Relaxed structures from a DFT study of an O vacancy holding one H in amorphous In-Ga-Zn oxide (In:Ga:Zn = 5:1:3)

They can include metastable forms and reference structures, such as a clean host or a free molecule. Learned potentials proposed many of the starting structures, and made any amorphous part.

A periodic cell (Ga8HIn40O95Zn24, charge +1), relaxed in HSE06:
168
Lattice="12.9704 0 0 0 12.9704 0 0 0 12.9704" pbc="T T T"
O 5.758 4.582 0.047
O 10.936 7.068 0.01
O 10.338 2.74 0.24
O 0.312 4.525 0.232
Zn 12.238 11.194 0.397
In 11.163 4.934 0.493
O 10.579 10.08 0.519
Zn 4.062 4.475 0.856
In 7.578 4.564 0.952
O 2.934 6.155 0.951
O 11.114 12.796 0.962
O 2.248 0.715 1.14
Zn 4.249 0.803 1.146
In 1.127 2.7 1.101
In 4.169 7.914 1.112
O 4.696 11.888 1.135
O 5.973 9.114 1.181
In 2.818 11.165 1.167
O 7.663 0.928 1.345
Zn 7.573 7.984 1.624
O 2.676 9.181 1.642
In 6.504 11.08 1.591
Zn 9.293 2.019 1.685
O 0.766 11.259 1.775
In 0.651 9.034 2.122
O 7.46 6.186 2.271
Ga 10.247 9.83 2.25
O 10.526 5.295 2.482
O 8.052 3.441 2.587
O 12.921 1.757 2.654
O 8.583 9.227 2.719
O 4.895 1.538 2.846
O 4.361 4.522 2.794
In 11.4 0.245 2.887
Zn 6.909 1.826 2.91
O 1.778 3.849 2.871
In 2.472 5.875 3.007
O 0.708 7.071 3.034
O 4.493 7.188 3.034
In 1.464 0.099 3.07
O 11.691 8.968 3.063
Zn 5.815 5.726 3.251
O 10.331 11.327 3.39
O 6.696 11.868 3.416
O 9.696 1.232 3.494
O 3.221 11.934 3.501
In 11.747 6.407 3.749
In 3.544 2.886 3.757
In 8.835 5.024 3.942
In 8.562 12.275 4.192
In 5.011 12.87 4.167
O 12.786 12.448 4.267
In 0.435 2.94 4.416
O 1.075 9.768 4.366
O 2.097 1.545 4.471
In 11.979 10.469 4.705
O 6.939 1.293 4.838
O 12.203 4.576 4.767
O 6.802 5.132 4.797
O 9.707 6.829 4.846
In 8.601 8.769 4.75
In 4.581 8.028 4.872
O 2.716 6.645 5.02
Zn 2.609 10.888 5.01
O 6.699 8.045 5.083
In 1.242 8.023 5.375
In 10.001 1.845 5.607
O 4.492 3.054 5.6
O 8.853 3.565 5.618
O 7.945 10.642 5.564
O 12.48 7.035 5.71
O 4.117 9.814 5.74
In 6.602 3.234 5.82
O 10.383 9.448 5.761
O 9.741 12.767 5.788
O 12.107 1.916 5.927
O 1.64 3.846 6.07
Zn 6.093 10.556 6.155
O 5.244 12.422 6.156
In 0.144 0.148 6.325
In 6.731 6.492 6.501
Zn 10.777 7.659 6.48
O 2.039 12.145 6.451
In 0.017 5.106 6.637
O 12.445 11.138 6.667
Zn 6.924 0.369 6.754
Ga 3.137 3.102 6.837
O 4.695 7.154 6.775
Zn 3.1 6.055 6.899
In 9.596 11.097 7.058
O 1.803 8.772 7.307
O 6.786 4.657 7.486
Zn 3.735 12.692 7.459
O 6.863 2.074 7.678
O 9.761 1.889 7.789
In 1.165 10.731 7.824
O 2.983 1.613 7.862
Zn 8.484 3.417 7.865
O 3.607 4.502 8.015
O 1.361 6.136 7.982
O 7.893 7.308 8.008
In 3.949 9.133 7.986
O 5.901 10.01 7.992
O 7.937 12.207 8.011
O 11.886 4.353 8.197
O 11.364 7.433 8.295
H 9.366 9.645 8.256
O 0.227 0.921 8.436
In 11.656 2.333 8.476
O 10.723 12.115 8.531
O 3.053 10.997 8.699
Zn 5.327 4.661 8.789
In 0.621 7.867 9.028
Zn 6.764 8.523 8.955
O 4.958 12.877 9.066
Ga 1.733 1.675 9.192
Zn 5.941 1.543 9.308
Zn 2.131 4.895 9.348
Zn 9.928 8.508 9.271
In 9.249 0.374 9.359
O 9.23 4.379 9.381
Zn 8.002 5.909 9.367
O 4.896 7.86 9.355
In 6.587 11.454 9.458
In 11.133 5.735 9.62
O 0.244 10.023 9.562
O 1.176 3.298 9.838
In 11.588 11.224 10.131
O 6.385 5.34 10.233
O 2.305 8.473 10.237
O 4.955 2.982 10.327
O 7.353 0.468 10.355
O 10.627 1.807 10.37
O 9.448 6.933 10.354
O 7.662 9.72 10.364
In 3.678 11.947 10.491
O 2.609 0.939 10.711
O 12.63 7.013 10.669
Ga 3.73 7.39 10.681
O 2.871 5.763 10.893
O 10.764 9.371 10.9
O 5.279 10.843 10.995
O 9.893 12.219 11.18
In 9.5 3.437 11.267
O 11.354 4.479 11.291
Zn 1.425 9.802 11.334
Zn 0.024 3.471 11.384
Ga 6.204 3.95 11.364
Ga 3.755 2.21 11.552
O 12.639 12.163 11.66
O 7.597 2.862 11.921
Ga 11.924 8.207 11.922
In 6.261 9.313 11.953
In 9.148 10.406 11.996
O 2.375 11.376 12.034
O 4.728 7.897 12.126
Zn 1.313 0.169 12.192
In 11.231 0.848 12.194
Ga 9.265 7.003 12.172
In 7.072 0.655 12.384
O 5.012 1.177 12.403
O 0.185 1.808 12.377
Zn 1.826 5.49 12.464
O 9.008 5.221 12.629
O 8.154 8.333 12.714
O 2.903 3.268 12.805
O 0.232 9.176 12.824
O 7.456 11.374 12.79

A periodic cell (Ga8HIn40O95Zn24, charge +1), relaxed in r2SCAN:
168
Lattice="12.9704 0 0 0 12.9704 0 0 0 12.9704" pbc="T T T"
O 10.798 7.043 0.016
O 5.783 4.209 0.099
O 10.305 2.79 0.247
O 0.258 4.527 0.275
In 11.095 4.917 0.521
O 10.523 10.101 0.532
Zn 12.093 11.297 0.481
Zn 4.107 4.393 0.948
O 2.938 6.022 1.004
O 10.902 12.871 1.016
O 7.525 1.483 1.118
O 2.27 0.715 1.178
Zn 4.302 0.715 1.173
In 1.093 2.716 1.15
In 7.519 4.369 1.151
In 4.052 7.822 1.175
O 5.862 8.95 1.255
In 2.773 11.146 1.32
O 4.738 11.802 1.534
Zn 7.487 7.856 1.645
O 2.545 9.13 1.586
Zn 9.328 2.063 1.738
O 0.614 11.28 1.763
In 0.475 9.028 2.033
In 6.536 10.761 1.963
Ga 10.159 9.74 2.235
O 7.333 6.111 2.312
O 10.447 5.304 2.498
O 12.854 1.763 2.688
O 8.389 9.326 2.652
O 8.095 3.375 2.83
In 11.393 0.198 2.939
O 1.795 3.735 2.927
O 4.396 4.407 2.867
O 4.89 1.351 2.953
Zn 6.931 1.594 3.028
O 0.745 7.092 3.02
O 11.473 8.685 2.992
In 1.365 0.169 3.077
In 2.46 5.739 3.107
O 6.968 12.42 3.106
O 4.281 7.122 3.186
Zn 5.718 5.73 3.392
O 10.353 11.209 3.402
O 9.701 1.228 3.486
O 2.902 11.778 3.488
In 11.666 6.498 3.731
In 3.578 2.737 3.834
In 4.87 12.382 3.947
In 8.835 5.013 4.042
O 0.735 9.753 4.232
O 5.474 10.327 4.165
In 8.641 12.331 4.242
O 12.761 12.452 4.359
In 0.39 2.932 4.516
O 2.044 1.498 4.559
O 12.286 4.689 4.716
In 4.863 8.42 4.691
In 8.64 8.801 4.722
O 6.783 5.067 4.844
In 11.845 10.486 4.827
O 9.702 6.847 4.875
O 6.873 7.867 4.914
In 1.248 7.922 5.017
Zn 2.11 10.945 5
O 7.343 1.383 5.052
O 2.205 6.107 5.221
O 3.008 9.193 5.547
O 7.988 10.704 5.536
In 9.857 1.855 5.614
O 4.474 3.047 5.696
O 12.433 7.197 5.748
O 10.037 12.724 5.717
O 8.913 3.694 5.816
In 6.591 3.252 5.909
O 10.298 9.436 5.904
O 11.992 1.968 5.989
Zn 6.12 10.712 6.098
O 5.123 12.481 6.081
In 0.05 0.172 6.423
O 1.431 3.576 6.351
O 4.745 7.202 6.433
In 0.196 5.283 6.548
In 6.718 6.489 6.467
Zn 10.689 7.574 6.547
H 3.151 9.04 6.494
O 1.949 12.094 6.536
Zn 6.775 0.441 6.732
O 12.337 11.164 6.795
Ga 3.097 3.101 6.918
Zn 3.22 6.211 6.914
In 9.582 11.165 6.999
Zn 3.65 12.728 7.509
O 6.752 4.74 7.606
O 9.75 1.819 7.823
O 6.843 2.109 7.779
In 1.116 10.514 7.829
Zn 8.5 3.4 7.882
O 5.683 10.006 7.877
O 7.889 12.236 7.878
O 2.981 1.613 7.977
O 3.541 4.577 8.025
O 1.439 6.364 8.02
O 7.896 7.409 8.01
O 11.91 4.569 8.11
In 11.666 2.529 8.343
O 10.954 7.636 8.404
O 0.106 0.953 8.476
O 10.44 11.776 8.724
Zn 5.229 4.673 8.849
Zn 6.531 8.442 8.806
O 2.808 11.348 8.991
In 0.595 7.993 9.117
In 3.871 9.573 9.077
O 4.996 12.862 9.084
Ga 1.632 1.681 9.216
O 9.237 4.421 9.323
Zn 1.988 4.931 9.289
Zn 7.881 5.86 9.317
O 4.788 7.699 9.31
In 6.601 11.393 9.331
In 9.241 0.39 9.404
Zn 5.98 1.536 9.402
Zn 9.455 8.493 9.44
In 11.026 5.822 9.58
O 1.044 3.336 9.807
O 0.261 10.069 9.813
O 7.711 9.64 10.164
O 6.271 5.391 10.303
In 11.557 11.183 10.292
O 7.321 0.19 10.366
O 10.637 1.829 10.356
O 4.895 2.954 10.365
O 9.24 6.836 10.446
O 2.42 8.537 10.389
O 12.544 7.055 10.643
O 5.077 10.503 10.703
In 3.801 12.237 10.748
O 2.485 1.025 10.779
Ga 3.741 7.208 10.768
O 2.775 5.675 10.905
O 10.58 9.357 10.929
In 9.47 3.454 11.224
Ga 6.235 3.908 11.332
O 11.293 4.548 11.291
O 9.843 12.28 11.314
O 7.56 2.646 11.381
Zn 12.908 3.494 11.389
Zn 1.414 9.895 11.496
Ga 3.698 2.231 11.587
O 12.603 12.207 11.774
Ga 11.78 8.197 11.918
In 6.221 9.28 12.018
In 9.056 10.448 12.057
O 4.822 0.816 12.244
In 11.187 0.919 12.234
Ga 9.097 6.893 12.246
O 4.747 7.763 12.177
O 2.448 11.428 12.182
Zn 1.287 0.182 12.288
In 7.054 0.573 12.364
O 0.156 1.844 12.423
Zn 1.825 5.365 12.518
O 8.82 5.106 12.691
O 8.062 8.323 12.744
O 0.126 9.125 12.819
O 2.893 3.265 12.864
O 7.229 11.186 12.868

A periodic cell (Ga8HIn40O95Zn24, charge +1), relaxed in HSE06:
168
Lattice="12.9704 0 0 0 12.9704 0 0 0 12.9704" pbc="T T T"
O 5.81 4.218 0.113
O 10.306 2.794 0.222
O 0.261 4.527 0.268
In 11.098 4.913 0.504
O 10.508 10.144 0.549
Zn 12.083 11.322 0.489
Zn 4.128 4.399 0.961
O 2.97 6.038 1.021
O 10.931 12.917 1.019
In 1.093 2.724 1.149
In 7.541 4.461 1.146
O 2.254 0.726 1.196
Zn 4.282 0.704 1.189
O 7.558 1.309 1.156
In 4.065 7.851 1.2
O 5.866 8.993 1.26
In 2.745 11.141 1.336
O 2.534 9.13 1.581
O 4.704 11.793 1.555
Zn 9.311 2.04 1.703
Zn 7.488 7.906 1.656
O 0.608 11.26 1.764
In 6.536 10.826 1.87
In 0.463 9.013 2.019
Ga 10.185 9.718 2.242
O 7.316 6.155 2.306
O 10.461 5.282 2.486
O 12.865 1.777 2.694
O 8.418 9.341 2.672
O 8.102 3.382 2.763
In 11.405 0.221 2.938
O 1.811 3.736 2.917
O 4.399 4.41 2.884
O 11.483 8.613 2.915
O 4.878 1.327 2.974
Zn 6.928 1.565 3.028
O 0.754 7.083 3.012
In 1.373 0.192 3.091
In 2.473 5.739 3.108
O 4.292 7.136 3.193
O 6.944 12.35 3.159
Zn 5.726 5.738 3.402
O 10.398 11.198 3.398
O 9.69 1.196 3.48
O 2.879 11.787 3.496
In 11.664 6.486 3.711
In 3.585 2.737 3.833
In 8.86 4.976 4.04
In 4.853 12.351 3.967
In 8.665 12.27 4.203
O 0.682 9.745 4.252
O 5.381 10.313 4.273
O 12.767 12.484 4.358
In 0.396 2.948 4.508
O 2.041 1.52 4.563
O 12.3 4.693 4.71
In 4.841 8.398 4.733
In 8.629 8.789 4.721
O 6.819 5.052 4.83
O 9.696 6.838 4.84
O 6.864 7.869 4.932
In 11.847 10.552 4.877
O 7.321 1.415 5.034
In 1.211 7.906 4.995
Zn 2.102 10.91 4.993
O 2.209 6.119 5.198
O 7.98 10.688 5.538
In 9.857 1.821 5.598
O 2.952 9.141 5.563
O 4.464 3.061 5.69
O 12.426 7.168 5.743
O 9.998 12.702 5.708
O 8.948 3.665 5.79
In 6.579 3.25 5.895
O 10.298 9.457 5.881
O 11.993 1.953 5.972
Zn 6.103 10.717 6.119
O 5.123 12.506 6.088
O 1.432 3.589 6.341
In 0.111 0.203 6.419
O 4.753 7.166 6.441
In 6.723 6.47 6.453
Zn 10.686 7.584 6.516
H 3.047 9.009 6.515
O 1.96 12.073 6.533
In 0.184 5.274 6.554
Zn 6.785 0.449 6.711
O 12.354 11.229 6.817
Ga 3.09 3.102 6.912
Zn 3.21 6.184 6.892
In 9.536 11.162 6.993
Zn 3.655 12.727 7.512
O 6.756 4.716 7.567
O 9.751 1.79 7.811
O 6.838 2.112 7.765
In 1.105 10.523 7.845
Zn 8.506 3.388 7.858
O 5.67 10.028 7.907
O 7.865 12.232 7.883
O 2.971 1.615 7.969
O 3.554 4.563 8.024
O 1.443 6.346 8.012
O 7.84 7.381 8.008
O 11.913 4.546 8.11
In 11.646 2.519 8.31
O 10.847 7.598 8.372
O 0.118 0.999 8.462
O 10.373 11.691 8.745
Zn 5.255 4.65 8.824
Zn 6.516 8.453 8.796
O 2.809 11.347 9
In 0.705 8.012 9.121
In 3.881 9.597 9.11
O 4.988 12.857 9.115
Ga 1.641 1.704 9.224
O 9.234 4.403 9.313
Zn 2.022 4.944 9.301
Zn 7.892 5.854 9.313
O 4.778 7.73 9.341
In 9.252 0.366 9.4
Zn 5.968 1.531 9.375
In 6.596 11.405 9.351
Zn 9.447 8.487 9.455
In 11.026 5.83 9.552
O 1.095 3.351 9.841
O 0.257 10.091 9.829
O 7.69 9.645 10.174
O 10.624 1.818 10.346
O 6.28 5.365 10.287
In 11.548 11.171 10.296
O 7.335 0.213 10.359
O 4.914 2.938 10.389
O 9.239 6.824 10.448
O 2.438 8.565 10.425
O 12.546 7.086 10.566
O 5.078 10.522 10.726
O 2.495 1.029 10.783
Ga 3.752 7.233 10.8
In 3.79 12.236 10.758
O 2.768 5.718 10.924
O 10.575 9.354 10.944
In 9.488 3.459 11.21
Ga 6.239 3.91 11.345
O 11.299 4.557 11.267
O 9.855 12.277 11.31
O 7.58 2.67 11.447
Zn 12.914 3.501 11.386
Zn 1.398 9.923 11.511
Ga 3.703 2.227 11.6
O 12.591 12.215 11.768
Ga 11.802 8.186 11.882
In 6.239 9.276 12.005
In 9.068 10.459 12.064
In 11.193 0.927 12.221
Ga 9.12 6.908 12.241
O 4.762 7.781 12.206
O 2.45 11.447 12.2
Zn 1.279 0.19 12.289
In 7.047 0.642 12.33
O 4.827 0.824 12.265
O 0.154 1.852 12.429
Zn 1.845 5.381 12.552
O 8.848 5.124 12.688
O 8.069 8.319 12.746
O 0.127 9.103 12.813
O 7.232 11.167 12.831
O 2.913 3.262 12.881
O 10.828 7.032 12.952
